Relaxed surfaces of RuTi2Mg2 (I4/mmm)

Miller indices refer to the conventional cell with roughly a = 3.0 Å, c = 19.0 Å. A slab's termination, or an adsorbate's site, needn't be the most stable one. Unless it was free, the lattice is the bulk crystal's, which may come from another functional.

A (001) slab (2 Mg, 1 Ru and 2 Ti atoms), relaxed in RPBE:
5
Lattice="3.1106 0 0 0 3.1106 0 0 0 22.0361" pbc="T T F"
Mg 0 0 7.43
Ti 1.555 1.555 9.492
Ru 0 0 11.018
Ti 1.555 1.555 12.544
Mg 0 0 14.606

A (001) slab with H added as an adsorbate (1 H, 8 Mg, 4 Ru and 8 Ti atoms, net moment 0.2 μB), relaxed in RPBE with the first 12 atoms held:
21
Lattice="6.2212 0 0 0 6.2212 0 0 0 22.0361" pbc="T T F"
Mg 0 0 6.18
Mg 3.111 0 6.18
Mg 0 3.111 6.18
Mg 3.111 3.111 6.18
Ti 1.555 1.555 8.242
Ti 4.666 1.555 8.242
Ti 1.555 4.666 8.242
Ti 4.666 4.666 8.242
Ru 0 0 9.768
Ru 3.111 0 9.768
Ru 0 3.111 9.768
Ru 3.111 3.111 9.768
Ti 4.666 1.555 11.259
Ti 1.555 4.666 11.259
Ti 4.666 4.666 11.277
Ti 1.555 1.555 11.367
Mg 3.133 3.133 13.305
Mg 6.199 3.133 13.305
Mg 3.133 6.199 13.305
Mg 6.199 6.199 13.305
H 1.555 1.555 13.382

A (001) slab with H added as an adsorbate (1 H, 8 Mg, 4 Ru and 8 Ti atoms, net moment 0.7 μB), relaxed in RPBE with the first 12 atoms held:
21
Lattice="6.2212 0 0 0 6.2212 0 0 0 22.0361" pbc="T T F"
Mg 0 0 6.18
Mg 3.111 0 6.18
Mg 0 3.111 6.18
Mg 3.111 3.111 6.18
Ti 1.555 1.555 8.242
Ti 4.666 1.555 8.242
Ti 1.555 4.666 8.242
Ti 4.666 4.666 8.242
Ru 0 0 9.768
Ru 3.111 0 9.768
Ru 0 3.111 9.768
Ru 3.111 3.111 9.768
Ti 1.555 1.571 11.232
Ti 1.555 4.65 11.232
Ti 4.666 1.468 11.371
Ti 4.666 4.753 11.371
Mg 0.003 3.111 13.323
Mg 3.108 3.111 13.323
Mg 0.087 0 13.632
Mg 3.023 0 13.632
H 1.555 0 14.903

A (001) slab with CO added as an adsorbate (1 C, 8 Mg, 1 O, 4 Ru and 8 Ti atoms, net moment 1.8 μB), relaxed in RPBE with the first 12 atoms held:
22
Lattice="6.2212 0 0 0 6.2212 0 0 0 22.0361" pbc="T T F"
Mg 0 0 6.18
Mg 3.111 0 6.18
Mg 0 3.111 6.18
Mg 3.111 3.111 6.18
Ti 1.555 1.555 8.242
Ti 4.666 1.555 8.242
Ti 1.555 4.666 8.242
Ti 4.666 4.666 8.242
Ru 0 0 9.768
Ru 3.111 0 9.768
Ru 0 3.111 9.768
Ru 3.111 3.111 9.768
Ti 4.681 1.555 11.207
Ti 1.524 4.666 11.23
Ti 1.521 1.555 11.411
Ti 4.692 4.666 11.38
Mg 3.105 3.14 13.29
Mg 3.105 6.192 13.29
C 1.421 1.555 13.374
Mg 6.117 3.139 13.513
Mg 6.117 6.193 13.513
O 0.878 1.555 14.632

A (001) slab with CO added as an adsorbate (1 C, 8 Mg, 1 O, 4 Ru and 8 Ti atoms, net moment 1.7 μB), relaxed in RPBE with the first 12 atoms held:
22
Lattice="6.2212 0 0 0 6.2212 0 0 0 22.0361" pbc="T T F"
Mg 0 0 6.18
Mg 3.111 0 6.18
Mg 0 3.111 6.18
Mg 3.111 3.111 6.18
Ti 1.555 1.555 8.242
Ti 4.666 1.555 8.242
Ti 1.555 4.666 8.242
Ti 4.666 4.666 8.242
Ru 0 0 9.768
Ru 3.111 0 9.768
Ru 0 3.111 9.768
Ru 3.111 3.111 9.768
Ti 4.666 1.555 11.23
Ti 1.555 4.666 11.23
Ti 4.666 4.666 11.349
Ti 1.555 1.555 11.425
C 1.555 1.555 13.388
Mg 3.149 3.149 13.373
Mg 6.183 3.149 13.373
Mg 3.149 6.183 13.373
Mg 6.183 6.183 13.373
O 1.555 1.555 14.72
